Relaxed structures: Fd-3m ScNi2(100) on Pca21 HfO2(100)

1 cell of ScNi2(100) on 1 of HfO2(100), with [01-1] along [010]; the film is strained by +4.2% and +3.7% in the plane and −4.0% along its normal. The learned potential PET-MAD placed the film on the substrate, for up to three pairs of terminations. DFT then relaxed up to 6 Å on each side of the interface, with the rest of the substrate held and the rest of the film rigid, and the same atoms of each slab alone.

The interface (14 Hf, 14 Ni, 28 O and 7 Sc atoms), relaxed in r2SCAN+rVV10:
63
Lattice="5.0147 0 0 0 5.0371 0 0 0 43.2" pbc="T T F"
O 0.015 3.817 6.846
O 2.463 1.127 7.032
Hf 1.203 2.534 7.781
Hf 3.792 4.989 7.962
O 2.72 3.434 8.649
O 0.083 1.286 8.897
O 0.11 3.794 9.436
O 2.738 0.844 9.774
Hf 3.818 2.518 10.371
Hf 1.179 5.009 10.696
O 2.18 3.27 11.268
O 4.831 1.26 11.688
O 4.823 3.772 11.995
O 2.146 0.694 12.483
Hf 1.165 2.522 13.001
Hf 3.849 0.003 13.342
O 2.869 3.213 13.86
O 0.203 1.261 14.398
O 0.203 3.779 14.557
O 2.869 0.694 15.094
Hf 3.849 2.522 15.612
Hf 1.165 0.003 15.953
O 2.146 3.213 16.471
O 4.812 1.261 17.009
O 4.812 3.779 17.168
O 2.146 0.694 17.705
Hf 1.165 2.522 18.223
Hf 3.849 0.003 18.564
O 2.869 3.213 19.083
O 0.196 1.259 19.59
O 0.202 3.783 19.809
O 2.855 0.703 20.332
Hf 3.846 2.515 20.847
Hf 1.186 5.018 21.188
O 2.168 3.23 21.735
O 4.841 1.225 22.147
O 4.801 3.76 22.453
O 2.144 0.72 23.044
Hf 1.117 2.486 23.492
Hf 3.868 5.032 23.779
O 2.713 3.409 24.444
O 4.723 1.541 24.665
Ni 1.291 4.077 25.607
Sc 3.875 2.772 26.062
Ni 5.004 0.285 26.992
Ni 2.493 0.426 27.098
Sc 1.335 2.856 27.867
Ni 3.856 1.689 28.608
Ni 3.776 4.179 28.624
Sc 1.262 0.369 29.426
Ni 0.013 2.932 30.282
Ni 2.548 2.905 30.261
Sc 3.789 0.407 31.077
Ni 1.279 1.652 31.877
Ni 1.279 4.202 31.878
Sc 3.728 2.925 32.704
Ni 2.552 0.409 33.545
Ni 0.044 0.408 33.56
Sc 1.163 2.925 34.267
Ni 3.797 1.708 35.144
Ni 3.794 4.139 35.141
Sc 1.273 0.407 35.933
Ni 2.16 2.922 36.387

The strained slab of Fd-3m ScNi2(100) alone (14 Ni and 7 Sc atoms), relaxed in r2SCAN+rVV10:
21
Lattice="5.0147 0 0 0 5.0371 0 0 0 24" pbc="T T F"
Ni 1.289 3.885 6.683
Sc 3.794 2.935 7.131
Ni 0.087 0.436 7.94
Ni 2.49 0.437 7.942
Sc 1.286 2.84 8.809
Ni 3.799 1.698 9.508
Ni 3.799 4.228 9.52
Sc 1.292 0.362 10.377
Ni 0.016 2.953 11.2
Ni 2.562 2.952 11.187
Sc 3.799 0.442 12.002
Ni 1.289 1.687 12.802
Ni 1.29 4.237 12.803
Sc 3.738 2.961 13.629
Ni 0.055 0.444 14.485
Ni 2.562 0.445 14.47
Sc 1.173 2.96 15.193
Ni 3.807 1.744 16.069
Ni 3.804 4.175 16.066
Sc 1.284 0.442 16.859
Ni 2.171 2.958 17.312

The interface (14 Hf, 14 Ni, 28 O and 7 Sc atoms), relaxed in r2SCAN+rVV10:
63
Lattice="5.0147 0 0 0 5.0371 0 0 0 43.2" pbc="T T F"
O 0.015 3.817 6.878
O 2.463 1.127 7.064
Hf 1.203 2.534 7.813
Hf 3.792 4.989 7.994
O 2.72 3.434 8.681
O 0.083 1.286 8.929
O 0.11 3.794 9.468
O 2.738 0.844 9.806
Hf 3.818 2.518 10.403
Hf 1.179 5.009 10.728
O 2.18 3.27 11.3
O 4.831 1.26 11.72
O 4.823 3.772 12.027
O 2.146 0.694 12.515
Hf 1.165 2.522 13.033
Hf 3.849 0.003 13.374
O 2.869 3.213 13.892
O 0.203 1.261 14.43
O 0.203 3.779 14.589
O 2.869 0.694 15.126
Hf 3.849 2.522 15.644
Hf 1.165 0.003 15.985
O 2.146 3.213 16.503
O 4.812 1.261 17.041
O 4.812 3.779 17.2
O 2.146 0.694 17.737
Hf 1.165 2.522 18.255
Hf 3.849 0.003 18.596
O 2.869 3.213 19.115
O 0.2 1.253 19.616
O 0.203 3.776 19.854
O 2.85 0.72 20.353
Hf 3.855 2.511 20.885
Hf 1.179 5.032 21.218
O 2.233 3.288 21.81
O 4.835 1.232 22.171
O 4.874 3.745 22.53
O 2.127 0.771 23.018
Hf 1.175 2.494 23.569
Hf 3.808 5.003 23.757
O 2.74 3.323 24.53
O 4.858 1.482 24.721
Ni 2.463 4.783 26.004
Ni 0.046 4.909 25.997
Sc 3.765 2.429 26.226
Ni 1.358 1.075 27.575
Ni 1.114 3.578 27.552
Sc 3.737 4.901 28.24
Ni 4.981 2.27 29.107
Ni 2.491 2.432 29.111
Sc 1.233 4.858 29.909
Ni 3.707 1.087 30.739
Ni 3.769 3.604 30.736
Sc 1.228 2.343 31.534
Ni 2.475 4.862 32.365
Ni 4.996 4.863 32.361
Sc 3.737 2.346 33.16
Ni 1.228 1.074 34.041
Ni 1.226 3.614 34.042
Sc 3.739 4.863 34.718
Ni 2.548 2.348 35.578
Ni 4.919 2.344 35.58
Sc 1.23 4.86 36.332

The strained slab of Fd-3m ScNi2(100) alone (14 Ni and 7 Sc atoms), relaxed in r2SCAN+rVV10:
21
Lattice="5.0147 0 0 0 5.0371 0 0 0 24" pbc="T T F"
Ni 2.553 4.899 6.849
Ni 4.918 4.899 6.847
Sc 3.734 2.381 7.402
Ni 1.227 1.115 8.321
Ni 1.227 3.646 8.321
Sc 3.735 4.9 9.092
Ni 2.475 2.381 9.905
Ni 4.993 2.381 9.905
Sc 1.228 4.899 10.744
Ni 3.734 1.131 11.554
Ni 3.734 3.632 11.554
Sc 1.227 2.381 12.352
Ni 2.474 4.9 13.184
Ni 4.995 4.9 13.18
Sc 3.736 2.383 13.978
Ni 1.226 1.111 14.86
Ni 1.225 3.652 14.86
Sc 3.737 4.9 15.536
Ni 2.547 2.385 16.397
Ni 4.918 2.381 16.399
Sc 1.229 4.897 17.151

The interface (14 Hf, 14 Ni, 28 O and 7 Sc atoms), relaxed in r2SCAN+rVV10:
63
Lattice="5.0147 0 0 0 5.0371 0 0 0 43.2" pbc="T T F"
O 0.015 3.817 6.903
O 2.463 1.127 7.088
Hf 1.203 2.534 7.837
Hf 3.792 4.989 8.019
O 2.72 3.434 8.705
O 0.083 1.286 8.954
O 0.11 3.794 9.493
O 2.738 0.844 9.831
Hf 3.818 2.518 10.427
Hf 1.179 5.009 10.753
O 2.18 3.27 11.324
O 4.831 1.26 11.745
O 4.823 3.772 12.051
O 2.146 0.694 12.539
Hf 1.165 2.522 13.057
Hf 3.849 0.003 13.398
O 2.869 3.213 13.917
O 0.203 1.261 14.454
O 0.203 3.779 14.613
O 2.869 0.694 15.15
Hf 3.849 2.522 15.669
Hf 1.165 0.003 16.01
O 2.146 3.213 16.528
O 4.812 1.261 17.065
O 4.812 3.779 17.224
O 2.146 0.694 17.762
Hf 1.165 2.522 18.28
Hf 3.849 0.003 18.621
O 2.869 3.213 19.139
O 0.199 1.262 19.652
O 0.194 3.789 19.875
O 2.863 0.709 20.388
Hf 3.846 2.521 20.908
Hf 1.176 0.003 21.247
O 2.165 3.236 21.752
O 4.84 1.271 22.231
O 4.857 3.806 22.567
O 2.145 0.727 23.067
Hf 1.177 2.493 23.544
Hf 3.845 0.011 23.861
O 2.806 3.31 24.345
O 4.971 1.433 24.819
Sc 3.77 2.651 25.968
Ni 4.973 4.997 26.441
Ni 2.401 0.152 26.704
Sc 1.254 2.614 27.609
Ni 3.811 1.313 28.257
Ni 3.779 3.893 28.264
Sc 1.25 0.091 29.099
Ni 0.013 2.601 29.917
Ni 2.545 2.603 29.901
Sc 3.769 0.085 30.744
Ni 1.284 1.347 31.54
Ni 1.284 3.866 31.538
Sc 3.796 2.607 32.367
Ni 0.047 0.088 33.186
Ni 2.527 0.087 33.18
Sc 1.29 2.606 33.987
Ni 3.793 1.347 34.769
Ni 3.795 3.861 34.768
Sc 1.295 0.088 35.681
Ni 0.123 2.603 36.234
Ni 2.461 2.604 36.241

The strained slab of Fd-3m ScNi2(100) alone (14 Ni and 7 Sc atoms), relaxed in r2SCAN+rVV10:
21
Lattice="5.0147 0 0 0 5.0371 0 0 0 24" pbc="T T F"
Sc 3.831 2.723 6.869
Ni 0.146 0.226 7.611
Ni 2.507 0.225 7.61
Sc 1.323 2.751 8.489
Ni 3.832 1.495 9.143
Ni 3.832 3.986 9.133
Sc 1.325 0.233 10.009
Ni 0.058 2.746 10.827
Ni 2.591 2.747 10.828
Sc 3.832 0.227 11.649
Ni 1.323 4.007 12.448
Ni 1.323 1.488 12.45
Sc 3.835 2.748 13.277
Ni 0.086 0.229 14.096
Ni 2.567 0.228 14.09
Sc 1.329 2.747 14.897
Ni 3.832 1.488 15.679
Ni 3.834 4.002 15.678
Sc 1.334 0.229 16.591
Ni 0.162 2.744 17.144
Ni 2.5 2.745 17.152
